Relaxed structures from a DFT study of the intrinsic stacking fault on (111) in a random zinc-blende Ga0.25In0.75As alloy

They can include metastable forms and reference structures, such as a clean host or a free molecule. Learned potentials proposed many of the starting structures, and made any amorphous part.

The alloy (72 As, 18 Ga and 54 In atoms), relaxed in r2SCAN:
144
Lattice="12.7196 -7.3436 0 0 14.6873 0 0 -2.4479 20.7949" pbc="T T T"
In 4.194 -2.431 0.361
In 8.463 -2.426 0.358
In 12.695 -2.424 0.446
In 2.136 1.19 0.427
In 6.429 1.254 0.353
Ga 10.59 1.297 0.433
In 6.361 8.524 0.443
In 2.035 8.619 0.436
Ga 12.631 4.85 0.496
In 4.315 4.936 0.456
Ga 8.548 4.894 0.502
In 10.593 8.464 0.454
As 10.661 1.295 2.925
As 8.477 -2.503 2.992
As 4.209 -2.448 2.996
As 6.41 1.237 2.98
As 12.574 4.848 2.999
As 8.504 5.026 3.006
As 10.617 -6.276 3.079
As 2.174 1.225 3.052
As 0.014 4.857 3.069
As 4.391 5.006 3.088
As 6.327 8.437 3.086
As 1.975 8.656 3.064
Ga 12.651 2.492 3.803
In 8.48 -4.986 3.909
In 2.036 -1.259 3.903
In 6.36 -1.228 3.872
In 10.591 -1.187 3.855
In 4.309 2.503 3.91
In 8.517 2.524 3.876
Ga 6.447 6.106 3.918
Ga 10.58 6.09 3.893
In 2.145 6.156 3.889
In 4.203 9.776 3.904
In 0 2.377 3.96
As 12.657 2.474 6.284
As 6.513 6.03 6.434
As 10.606 6.219 6.409
As 8.475 -5.063 6.534
As 6.336 -1.249 6.488
As 10.547 -1.245 6.486
As 2 -1.146 6.545
As 4.381 2.533 6.538
As 8.406 2.508 6.527
As 2.138 6.096 6.497
As 4.21 9.791 6.528
As 0.012 2.311 6.603
In 12.705 0.03 7.272
Ga 6.408 3.688 7.343
In 10.592 3.741 7.328
In 4.33 7.286 7.315
Ga 8.512 7.271 7.279
Ga 12.66 -7.385 7.352
In 6.386 -3.714 7.379
In 10.576 -3.724 7.398
In 4.231 0.041 7.381
In 8.431 0.022 7.423
In 2.152 3.637 7.401
In 2.034 11.027 7.353
As 12.701 -7.464 9.849
As 6.39 3.548 9.839
As 8.467 7.297 9.768
As 12.716 0.037 9.896
As 4.252 7.338 9.939
As 6.455 -3.613 9.999
As 10.462 -3.594 10.028
As 4.357 0.081 10.009
As 2.102 3.682 10.02
As 10.721 3.715 9.97
As 2.035 11.077 9.999
As 8.38 -0.031 10.07
In 10.57 -6.147 10.762
In 4.262 -2.416 10.818
Ga 8.431 -2.409 10.834
In 12.667 -2.398 10.847
In 2.102 1.178 10.8
In 10.592 1.221 10.845
Ga 6.381 1.251 10.815
In 8.486 4.86 10.772
In 6.392 8.569 10.805
Ga 0.005 12.253 10.782
In 4.31 4.869 10.86
In 2.116 8.573 10.881
As 8.426 -2.436 13.306
As 6.383 1.387 13.327
As 0.006 12.225 13.272
As 10.542 -6.134 13.412
As 4.254 -2.438 13.441
As 2.108 1.255 13.435
As 8.387 4.828 13.426
As 10.748 1.147 13.477
As 0.003 5.031 13.487
As 4.369 4.975 13.519
As 2.15 8.42 13.537
As 6.232 8.525 13.451
In 12.701 -7.371 14.284
In 10.564 -3.628 14.268
In 4.289 0.048 14.29
In 8.49 0.021 14.263
In 2.154 3.742 14.294
Ga 6.362 3.694 14.251
In 10.606 3.651 14.252
Ga 0.049 7.345 14.322
Ga 4.26 7.335 14.33
In 8.392 7.311 14.329
In 2.123 10.978 14.281
In 6.363 -3.691 14.375
As 6.354 3.619 16.733
As 0.023 7.382 16.797
As 4.35 7.447 16.829
As 12.691 -7.359 16.921
As 10.451 -3.615 16.914
As 8.492 -0.154 16.916
As 4.294 -0.125 16.941
As 2.095 3.681 16.924
As 10.613 3.666 16.891
As 2.266 11.11 16.92
As 8.336 7.395 16.968
As 6.395 -3.668 17.051
Ga 4.317 -2.464 17.747
In 4.272 4.943 17.692
In 8.438 4.873 17.749
In 2.149 8.616 17.743
In 10.541 -6.105 17.765
Ga 8.464 -2.461 17.803
In 12.644 -2.414 17.756
In 2.155 1.188 17.769
In 6.412 1.196 17.777
In 10.588 1.192 17.807
Ga 6.339 8.614 17.758
In 0.044 12.201 17.823
As 4.284 -2.416 20.213
As 6.328 8.541 20.235
As 8.621 -2.37 20.285
As 4.186 4.941 20.326
As 10.598 -6.19 20.381
As 12.57 -2.366 20.394
As 2.147 1.24 20.397
As 6.526 1.328 20.411
As 8.468 4.735 20.386
As 1.95 8.652 20.387
As 0.008 12.067 20.449
As 10.584 1.231 20.484

The alloy (72 As, 18 Ga and 54 In atoms), relaxed in r2SCAN:
144
Lattice="12.7196 -7.3436 0 0 14.6873 0 2.1199 1.2239 20.7937" pbc="T T T"
In 8.461 -2.423 0.354
In 12.695 -2.42 0.44
In 2.13 1.192 0.424
In 6.43 1.26 0.362
Ga 10.586 1.292 0.437
In 6.362 8.528 0.443
In 10.601 8.462 0.449
In 2.034 8.628 0.444
In 4.187 12.246 0.354
In 4.318 4.941 0.465
Ga 8.542 4.898 0.503
Ga 12.638 4.852 0.494
As 10.658 1.286 2.929
As 8.475 -2.505 2.987
As 6.409 1.234 2.987
As 12.575 4.844 2.997
As 8.499 5.022 3.009
As 4.201 12.228 2.989
As 12.738 -2.49 3.067
As 2.171 1.228 3.05
As 4.387 5.001 3.099
As 6.326 8.432 3.086
As 10.614 8.407 3.073
As 1.973 8.655 3.07
Ga 12.648 2.487 3.806
In 6.352 -1.237 3.859
In 10.594 -1.196 3.854
In 4.31 2.497 3.922
In 8.518 2.522 3.881
Ga 6.443 6.103 3.925
Ga 10.58 6.088 3.886
In 2.145 6.158 3.903
In 8.478 9.701 3.903
In 4.205 9.77 3.908
In 2.033 13.433 3.892
In 12.712 -4.97 3.96
As 12.659 2.472 6.289
As 6.513 6.032 6.441
As 10.607 6.224 6.4
As 6.331 -1.25 6.474
As 10.561 -1.25 6.484
As 8.418 2.508 6.532
As 2.151 6.109 6.515
As 8.469 9.631 6.528
As 4.215 9.791 6.531
As 1.997 13.558 6.53
As 12.72 -5.032 6.603
As 4.391 2.528 6.552
In 12.709 0.029 7.296
In 10.601 3.752 7.33
Ga 8.512 7.277 7.263
In 2.04 11.047 7.321
In 10.565 -3.725 7.411
In 4.231 0.029 7.39
In 8.435 0.009 7.395
In 2.148 3.633 7.376
Ga 6.423 3.687 7.354
In 4.344 7.297 7.355
Ga 12.655 7.303 7.357
In 6.383 10.982 7.384
As 8.468 7.301 9.744
As 12.706 0.027 9.925
As 6.418 3.539 9.854
As 12.693 7.213 9.86
As 10.438 -3.607 10.044
As 8.378 -0.062 10.035
As 4.352 0.048 10.02
As 2.089 3.663 9.988
As 10.732 3.727 9.972
As 4.275 7.352 9.987
As 2.046 11.104 9.959
As 6.442 11.079 10.008
In 12.658 -2.431 10.84
In 2.101 1.168 10.788
Ga 6.391 1.214 10.778
In 10.555 1.23 10.808
In 4.298 4.84 10.81
In 8.509 4.888 10.786
Ga 12.749 4.896 10.801
In 10.559 8.526 10.773
In 2.109 8.62 10.838
In 6.438 8.587 10.843
Ga 8.41 -2.416 10.868
In 4.254 12.245 10.886
As 6.371 1.257 13.269
As 12.861 4.825 13.306
As 8.332 -2.473 13.36
As 2.106 1.183 13.421
As 10.547 1.237 13.429
As 4.263 4.93 13.443
As 8.503 5.051 13.442
As 10.504 8.481 13.432
As 12.672 -2.439 13.472
As 6.498 8.644 13.506
As 2.129 8.692 13.479
As 4.265 12.093 13.535
In 10.49 -3.697 14.286
In 4.289 -0.031 14.261
In 8.429 -0.012 14.344
In 12.701 0.054 14.328
In 2.121 3.66 14.299
In 6.409 3.683 14.31
In 10.649 3.716 14.278
In 12.695 7.271 14.279
In 4.288 7.421 14.297
Ga 8.479 7.375 14.285
Ga 2.142 11.028 14.263
Ga 6.383 11.009 14.299
As 8.465 7.303 16.758
As 2.122 11.07 16.754
As 6.473 11.122 16.804
As 10.445 -3.613 16.936
As 4.412 0.099 16.904
As 10.631 3.532 16.928
As 2.098 3.667 16.934
As 12.717 7.321 16.909
As 4.216 7.36 16.926
As 8.5 0.005 17.03
As 12.583 0.061 16.958
As 6.411 3.528 16.955
Ga 8.455 -2.398 17.747
In 6.385 8.63 17.7
In 4.263 12.287 17.706
In 12.653 -2.441 17.764
In 2.172 1.18 17.79
Ga 6.442 1.2 17.776
Ga 10.577 1.216 17.791
In 4.282 4.866 17.778
In 8.533 4.868 17.769
In 12.715 4.862 17.844
In 2.055 8.627 17.758
In 10.552 8.56 17.753
As 8.448 -2.472 20.226
As 6.405 1.254 20.233
As 10.733 1.305 20.278
As 6.303 8.62 20.333
As 12.715 -2.519 20.381
As 14.694 1.315 20.395
As 4.273 4.918 20.402
As 8.643 5.003 20.407
As 10.59 8.413 20.387
As 4.065 12.321 20.359
As 2.132 15.737 20.426
As 12.706 4.902 20.506

The alloy (72 As, 18 Ga and 54 In atoms), relaxed in r2SCAN:
144
Lattice="12.7196 -7.3436 0 0 14.6873 0 -2.1199 1.2239 20.7944" pbc="T T T"
In 8.458 -2.432 0.359
In 2.134 1.191 0.426
In 6.431 1.255 0.354
Ga 10.589 1.293 0.439
In -0.028 4.927 0.442
In 6.36 8.531 0.447
In 2.029 8.617 0.44
In 4.197 12.248 0.357
In 4.315 4.939 0.456
Ga 8.547 4.895 0.499
Ga 12.63 4.854 0.497
In 10.597 8.467 0.452
As 10.661 1.287 2.929
As 8.483 -2.51 2.994
As 6.416 1.228 2.982
As 8.505 5.021 3.005
As -0.146 12.186 2.998
As 4.213 12.232 2.992
As 2.178 1.225 3.051
As 0.016 4.85 3.067
As 4.389 5.005 3.09
As 6.328 8.434 3.091
As 10.616 8.411 3.077
As 1.978 8.651 3.066
Ga -0.067 9.827 3.8
In 6.364 -1.239 3.87
In 10.598 -1.192 3.861
In 4.317 2.501 3.907
In 8.518 2.521 3.88
Ga 6.447 6.102 3.919
Ga 10.581 6.091 3.888
In 2.141 6.154 3.897
In 8.478 9.699 3.918
In 4.206 9.774 3.911
In 2.036 13.426 3.885
In 0 2.37 3.963
As -0.063 9.808 6.28
As 6.51 6.032 6.435
As 10.602 6.228 6.402
As 6.339 -1.252 6.485
As 10.556 -1.241 6.492
As 1.992 -1.142 6.523
As 4.387 2.534 6.534
As 8.409 2.511 6.532
As 2.128 6.104 6.507
As 8.46 9.63 6.544
As 4.208 9.799 6.536
As 0.003 2.305 6.608
In 10.603 3.75 7.306
In 4.326 7.292 7.315
Ga 8.508 7.273 7.279
In -0.017 7.379 7.319
In 2.024 11.039 7.333
In 10.568 -3.723 7.398
In 4.225 0.033 7.354
In 8.436 0.019 7.417
In 2.151 3.633 7.377
Ga 6.412 3.692 7.354
In 6.377 10.982 7.412
Ga -0.061 14.635 7.36
As 8.473 7.289 9.766
As 6.402 3.545 9.855
As 10.749 3.719 9.94
As 4.249 7.34 9.937
As -0.01 14.54 9.866
As 6.44 -3.61 10.041
As 10.453 -3.6 10.026
As 4.347 0.057 9.975
As 2.106 3.665 9.99
As -0.008 7.386 9.954
As 2.023 11.092 9.974
As 8.385 -0.043 10.062
In 10.584 8.532 10.744
In 4.225 -2.418 10.845
In 2.111 1.17 10.784
Ga 6.365 1.216 10.768
In 8.527 4.848 10.763
In -0.045 4.914 10.83
In 4.297 4.864 10.838
In 6.398 8.555 10.808
Ga 0.011 12.227 10.845
Ga 8.433 -2.41 10.862
In 10.566 1.256 10.852
In 2.132 8.616 10.876
As 8.43 -2.436 13.343
As 6.302 1.252 13.257
As 2.118 1.229 13.415
As 8.621 4.82 13.415
As 10.603 8.529 13.388
As 0.027 12.107 13.377
As 10.607 1.356 13.487
As 0.011 4.949 13.459
As 4.285 5.037 13.483
As 6.292 8.484 13.456
As 2.247 8.655 13.53
As 4.098 12.208 13.478
In 8.43 0.057 14.248
Ga 10.658 3.694 14.249
In 10.582 -3.675 14.266
In 2.16 3.697 14.324
In 6.411 3.672 14.298
In 8.482 7.288 14.304
In 0.038 7.429 14.323
Ga 4.249 7.381 14.283
Ga 2.107 11.023 14.302
In 6.287 10.992 14.293
In 0.021 14.616 14.289
In 4.24 0.005 14.358
As 10.63 3.727 16.744
As 4.226 7.309 16.76
As 2.209 11.131 16.808
As 10.562 -3.676 16.908
As 0.155 0.083 16.925
As 8.328 0.061 16.898
As 6.388 3.512 16.942
As 8.482 7.326 16.93
As -0.027 7.36 16.945
As 6.22 11.077 16.941
As 4.278 0.015 17.04
As 2.163 3.538 16.967
Ga 4.215 -2.396 17.729
In 10.517 1.279 17.734
In 2.143 8.637 17.701
In 8.416 -2.425 17.763
Ga 2.199 1.201 17.761
Ga 6.347 1.204 17.812
In 0.023 4.862 17.777
In 4.293 4.87 17.769
In 8.486 4.852 17.823
In 10.648 8.535 17.804
In 6.313 8.563 17.759
In 0.018 12.285 17.753
As 2.165 1.251 20.223
As 4.208 12.211 20.215
As 6.501 1.296 20.291
As 2.064 8.621 20.332
As 8.476 -2.515 20.378
As 10.445 1.313 20.379
As 0.024 4.915 20.402
As 4.405 5.001 20.408
As 6.347 8.414 20.393
As 10.61 8.398 20.438
As -0.175 12.321 20.392
As 8.467 4.898 20.493

The alloy (72 As, 18 Ga and 54 In atoms), relaxed in r2SCAN:
144
Lattice="12.7196 -7.3436 0 0 14.6873 0 2.1199 1.2239 20.7947" pbc="T T T"
In 8.482 -2.405 0.362
In 12.709 -2.417 0.424
In 2.141 1.191 0.411
In 6.448 1.248 0.351
Ga 10.593 1.297 0.432
In 6.35 8.523 0.435
In 4.2 12.251 0.381
In 4.317 4.932 0.475
Ga 8.533 4.897 0.506
Ga 12.633 4.857 0.494
In 10.606 8.467 0.462
In 2.026 8.624 0.451
As 10.664 1.289 2.922
As 8.487 -2.498 2.995
As 2.177 1.226 3.038
As 6.419 1.225 2.979
As 12.571 4.848 2.998
As 8.497 5.024 3.011
As 4.212 12.234 3.012
As 12.746 -2.491 3.053
As 4.389 5 3.105
As 6.322 8.431 3.082
As 10.621 8.412 3.084
As 1.974 8.655 3.077
Ga 12.648 2.49 3.806
In 6.366 -1.236 3.882
In 10.609 -1.19 3.851
In 4.316 2.49 3.91
In 8.52 2.52 3.872
Ga 6.443 6.105 3.929
Ga 10.577 6.091 3.893
In 2.143 6.155 3.903
In 8.475 9.701 3.899
In 4.207 9.771 3.918
In 2.033 13.433 3.89
In 12.726 -4.968 3.958
As 12.649 2.472 6.289
As 6.503 6.03 6.444
As 10.597 6.225 6.407
As 6.339 -1.258 6.498
As 10.562 -1.243 6.479
As 4.382 2.519 6.539
As 8.406 2.504 6.52
As 2.136 6.099 6.514
As 8.464 9.626 6.526
As 4.213 9.792 6.543
As 1.995 13.55 6.529
As 12.73 -5.039 6.602
In 12.707 0.034 7.302
Ga 6.408 3.68 7.34
In 10.584 3.748 7.32
In 4.326 7.291 7.343
Ga 8.502 7.276 7.278
In 2.031 11.041 7.328
In 10.572 -3.725 7.378
In 4.23 0.025 7.386
In 8.443 0.016 7.408
In 2.153 3.629 7.393
Ga 12.656 7.294 7.356
In 6.388 10.971 7.411
As 6.396 3.53 9.835
As 8.458 7.305 9.766
As 12.715 0.04 9.932
As 12.701 7.205 9.859
As 10.465 -3.597 10.003
As 4.354 0.047 10.015
As 2.106 3.667 10.01
As 10.703 3.728 9.959
As 4.246 7.346 9.972
As 2.033 11.103 9.968
As 6.467 11.067 10.039
As 8.402 -0.04 10.052
In 10.574 8.544 10.732
Ga 8.458 -2.402 10.839
In 12.667 -2.421 10.83
In 2.104 1.166 10.79
Ga 6.389 1.211 10.775
In 10.581 1.249 10.841
In 4.313 4.852 10.834
In 8.471 4.873 10.772
Ga 12.714 4.881 10.792
In 2.109 8.628 10.868
In 6.394 8.56 10.852
In 4.259 12.243 10.854
As 8.505 -2.43 13.302
As 6.395 1.224 13.258
As 12.685 4.775 13.284
As 2.132 1.177 13.416
As 8.33 4.972 13.417
As 10.561 8.554 13.366
As 12.737 -2.411 13.453
As 10.704 1.321 13.466
As 4.35 4.956 13.472
As 6.234 8.511 13.508
As 2.105 8.713 13.514
As 4.264 12.095 13.483
In 10.581 6.075 14.215
In 2.084 13.365 14.249
In 12.71 -4.911 14.274
In 6.382 -1.221 14.273
In 10.589 -1.169 14.335
In 4.294 2.436 14.281
In 8.477 2.479 14.311
Ga 12.721 2.485 14.265
In 2.165 6.189 14.299
Ga 6.343 6.154 14.293
Ga 4.211 9.768 14.298
In 8.424 9.807 14.282
As 12.564 2.409 16.773
As 6.411 6.142 16.772
As 10.611 6.127 16.845
As 4.205 9.817 16.778
As 12.752 -4.902 16.907
As 6.466 -1.156 16.947
As 4.409 2.339 16.931
As 2.135 6.103 16.924
As 8.497 9.993 16.926
As 2.072 13.411 16.873
As 10.482 -1.14 16.992
As 8.488 2.34 16.974
Ga 10.586 1.233 17.734
In 4.317 4.866 17.74
In 2.043 8.607 17.721
In 6.363 8.623 17.695
In 4.258 12.278 17.747
Ga 8.47 -2.363 17.779
In 12.669 -2.427 17.762
In 2.177 1.175 17.785
Ga 6.442 1.187 17.76
In 12.674 4.846 17.839
In 8.51 4.876 17.761
In 10.583 8.585 17.772
As 6.418 1.247 20.23
As 10.76 1.313 20.244
As 8.466 -2.461 20.26
As 6.282 8.605 20.335
As 12.724 -2.517 20.386
As 14.691 1.317 20.373
As 4.285 4.915 20.377
As 8.637 4.995 20.41
As 10.594 8.416 20.409
As 4.074 12.327 20.398
As 2.133 15.741 20.428
As 12.694 4.905 20.507

The alloy (72 As, 18 Ga and 54 In atoms), relaxed in r2SCAN:
144
Lattice="12.7196 -7.3436 0 0 14.6873 0 -2.1199 1.2239 20.7943" pbc="T T T"
In 8.473 -2.431 0.374
In 2.134 1.182 0.416
In 6.439 1.245 0.37
Ga 10.595 1.296 0.419
In -0.02 4.927 0.443
In 4.322 4.94 0.446
In 6.361 8.522 0.429
In 10.592 8.46 0.447
In 4.215 12.243 0.361
Ga 8.539 4.901 0.507
Ga 12.622 4.857 0.502
In 2.027 8.624 0.473
As 10.665 1.292 2.914
As 8.484 -2.503 3.004
As 2.172 1.222 3.041
As 6.415 1.226 2.993
As 8.499 5.027 3.01
As -0.153 12.189 3.003
As 4.219 12.231 2.998
As 0.019 4.853 3.068
As 4.389 5.004 3.085
As 6.327 8.432 3.076
As 10.614 8.408 3.073
As 1.975 8.654 3.094
Ga -0.074 9.832 3.812
In 6.365 -1.238 3.886
In 10.602 -1.184 3.857
In 4.31 2.498 3.901
In 8.523 2.522 3.872
In 2.145 6.15 3.904
Ga 6.442 6.105 3.922
Ga 10.576 6.092 3.896
In 8.477 9.698 3.905
In 4.212 9.772 3.916
In 2.037 13.426 3.882
In -0.002 2.37 3.955
As -0.068 9.813 6.294
As 6.508 6.032 6.438
As 10.6 6.226 6.409
As 6.347 -1.256 6.502
As 10.565 -1.239 6.487
As 1.999 -1.141 6.521
As 4.386 2.521 6.528
As 8.416 2.507 6.523
As 2.139 6.096 6.515
As 8.468 9.629 6.53
As 4.219 9.793 6.542
As 0.009 2.305 6.6
Ga 6.411 3.681 7.331
In 10.593 3.751 7.33
In 4.329 7.289 7.337
Ga 8.504 7.28 7.278
In -0.008 7.377 7.315
In 2.033 11.039 7.327
In 10.573 -3.721 7.386
In 4.23 0.026 7.373
In 8.447 0.02 7.42
In 2.156 3.624 7.384
In 6.391 10.973 7.415
Ga -0.059 14.638 7.35
As 6.392 3.53 9.823
As 8.455 7.317 9.764
As -0.008 7.384 9.948
As -0.018 14.551 9.853
As 6.457 -3.617 10.043
As 10.455 -3.592 10.014
As 4.346 0.046 10
As 2.106 3.656 9.999
As 10.709 3.736 9.972
As 4.24 7.338 9.965
As 2.022 11.1 9.967
As 8.397 -0.036 10.066
In 8.467 4.881 10.748
In 10.581 8.546 10.731
In 4.243 -2.442 10.843
In 2.103 1.16 10.791
Ga 6.374 1.212 10.765
In 4.308 4.843 10.826
In -0.046 4.911 10.822
In 6.381 8.561 10.845
Ga 0.001 12.24 10.81
Ga 8.442 -2.401 10.86
In 10.579 1.258 10.857
In 2.116 8.626 10.874
As 6.369 1.227 13.245
As 8.486 -2.433 13.328
As -0.009 12.153 13.31
As 2.141 1.172 13.418
As 0.047 4.912 13.442
As 8.326 4.99 13.386
As 10.59 8.553 13.367
As 10.706 1.342 13.484
As 4.35 4.943 13.464
As 6.222 8.512 13.499
As 2.129 8.719 13.522
As 4.247 12.105 13.469
In 10.569 6.074 14.218
Ga 0.03 9.853 14.248
In 6.346 -1.209 14.276
In 10.617 -1.18 14.275
In 0.016 2.422 14.311
In 4.282 2.435 14.315
In 8.443 2.5 14.262
In 2.179 6.19 14.295
Ga 6.334 6.153 14.269
Ga 4.228 9.797 14.321
In 8.431 9.772 14.256
In 2.111 13.389 14.331
As 6.366 6.131 16.743
As -0.036 9.842 16.743
As 4.261 9.971 16.813
As 8.524 -4.889 16.891
As 10.602 -1.24 16.905
As 8.301 2.388 16.905
As 2.171 6.14 16.922
As 10.571 6.068 16.85
As 2.208 -1.177 16.985
As 6.254 -1.133 16.95
As 0.157 2.345 16.953
As 4.266 2.325 16.981
Ga 4.246 -2.387 17.721
In 10.545 1.259 17.726
In 6.342 8.578 17.716
In 2.124 8.659 17.692
In 8.423 -2.421 17.764
Ga 2.203 1.185 17.754
Ga 6.328 1.205 17.798
In 0.044 4.863 17.774
In 4.307 4.866 17.769
In 8.427 4.876 17.813
In 10.651 8.512 17.787
In 0.006 12.268 17.786
As 2.176 1.248 20.227
As 4.235 12.209 20.217
As 6.507 1.292 20.288
As 2.043 8.628 20.332
As 8.483 -2.519 20.386
As 10.463 1.312 20.379
As 0.031 4.912 20.404
As 4.415 4.988 20.416
As 6.348 8.407 20.366
As 10.604 8.392 20.43
As -0.173 12.326 20.425
As 8.45 4.912 20.49

The alloy (72 As, 18 Ga and 54 In atoms), relaxed in r2SCAN:
144
Lattice="12.7196 -7.3436 0 0 14.6873 0 0 -2.4479 20.7938" pbc="T T T"
In 4.203 -2.441 0.357
In 8.462 -2.433 0.358
In 2.143 1.172 0.395
In 6.428 1.232 0.372
Ga 10.586 1.302 0.429
In 6.359 8.53 0.444
In 2.028 8.637 0.44
In 12.696 -2.439 0.458
In 4.316 4.926 0.477
Ga 8.546 4.899 0.498
Ga 12.627 4.859 0.507
In 10.598 8.46 0.453
As 10.657 1.297 2.921
As 4.214 -2.457 2.993
As 8.481 -2.507 2.992
As 2.177 1.218 3.026
As 6.409 1.221 2.996
As 12.57 4.847 3.006
As 8.502 5.026 3.006
As 10.622 -6.28 3.078
As 0.019 4.845 3.079
As 4.387 4.998 3.107
As 6.327 8.434 3.088
As 1.972 8.66 3.071
In 10.597 -1.186 3.848
Ga 12.646 2.49 3.81
In 8.482 -4.989 3.904
In 2.038 -1.258 3.887
In 6.363 -1.243 3.883
In 4.306 2.49 3.916
In 8.515 2.524 3.876
Ga 6.445 6.103 3.924
Ga 10.577 6.091 3.896
In 2.142 6.159 3.898
In 4.205 9.773 3.912
In 0.009 2.363 3.961
As 12.649 2.477 6.292
As 6.509 6.032 6.441
As 10.6 6.229 6.41
As 8.47 -5.056 6.527
As 6.34 -1.254 6.498
As 10.564 -1.237 6.479
As 1.996 -1.134 6.527
As 4.384 2.521 6.544
As 8.41 2.511 6.526
As 2.139 6.1 6.509
As 4.213 9.799 6.536
As 0.016 2.306 6.605
In 12.713 0.038 7.299
Ga 6.41 3.683 7.346
In 10.587 3.755 7.333
In 4.33 7.295 7.328
Ga 8.505 7.282 7.275
In 2.03 11.044 7.329
Ga 12.657 -7.391 7.361
In 6.389 -3.714 7.402
In 10.578 -3.722 7.377
In 4.228 0.025 7.387
In 8.444 0.019 7.41
In 2.158 3.632 7.398
As 6.395 3.524 9.843
As 8.458 7.311 9.761
As 12.693 -7.482 9.864
As 0.009 7.383 9.929
As 6.462 -3.623 10.028
As 10.467 -3.601 10.003
As 4.347 0.037 10.016
As 2.115 3.656 10.016
As 10.702 3.733 9.975
As 4.25 7.343 9.955
As 2.025 11.101 9.969
As 8.401 -0.046 10.054
In 10.569 -6.142 10.75
In 4.253 -2.455 10.85
Ga 8.453 -2.413 10.833
In 12.675 -2.425 10.814
In 2.099 1.154 10.801
Ga 6.382 1.198 10.778
In 10.589 1.243 10.83
In 4.317 4.859 10.836
In 8.465 4.887 10.771
Ga 12.716 4.89 10.808
In 6.391 8.562 10.839
In 2.127 8.628 10.868
As 8.499 -2.446 13.295
As 6.384 1.21 13.258
As 12.705 4.799 13.305
As 10.554 -6.128 13.39
As 2.125 1.167 13.429
As 0.03 4.936 13.433
As 8.324 5.014 13.414
As 4.267 -2.602 13.478
As 10.723 1.322 13.451
As 4.356 4.986 13.476
As 6.236 8.524 13.493
As 2.144 8.724 13.516
In 4.283 2.46 14.246
In 8.481 2.502 14.216
In 10.585 6.078 14.247
Ga 0.036 9.834 14.226
In 8.408 -4.885 14.315
In 12.708 -4.898 14.274
In 2.12 -1.326 14.306
In 6.38 -1.245 14.28
In 10.589 -1.182 14.288
In 2.158 6.203 14.303
Ga 6.337 6.195 14.321
Ga 4.248 9.776 14.345
As 12.691 2.427 16.715
As 8.464 2.461 16.845
As 6.376 6.305 16.815
As 2.268 -1.33 16.947
As 10.426 -1.279 16.924
As 0.003 2.429 16.905
As 4.293 2.458 16.884
As 2.077 6.148 16.928
As 10.643 6.107 16.883
As 4.34 9.845 16.857
As 8.372 -4.804 16.978
As 6.386 -1.326 16.956
Ga 4.327 -2.494 17.703
In 8.456 4.925 17.742
In 4.272 4.959 17.728
In 2.122 8.649 17.732
Ga 6.349 8.635 17.706
In 10.548 -6.108 17.754
Ga 8.44 -2.453 17.796
In 12.633 -2.438 17.788
In 2.168 1.191 17.764
In 6.398 1.186 17.807
In 10.579 1.223 17.793
In 0.051 12.169 17.778
As 4.299 -2.436 20.188
As 6.335 8.539 20.204
As 8.62 -2.376 20.288
As 10.598 -6.196 20.38
As 12.568 -2.376 20.425
As 2.152 1.236 20.397
As 6.525 1.308 20.443
As 8.467 4.747 20.385
As 4.176 4.937 20.361
As 1.94 8.675 20.386
As 0.003 12.058 20.421
As 10.586 1.243 20.479
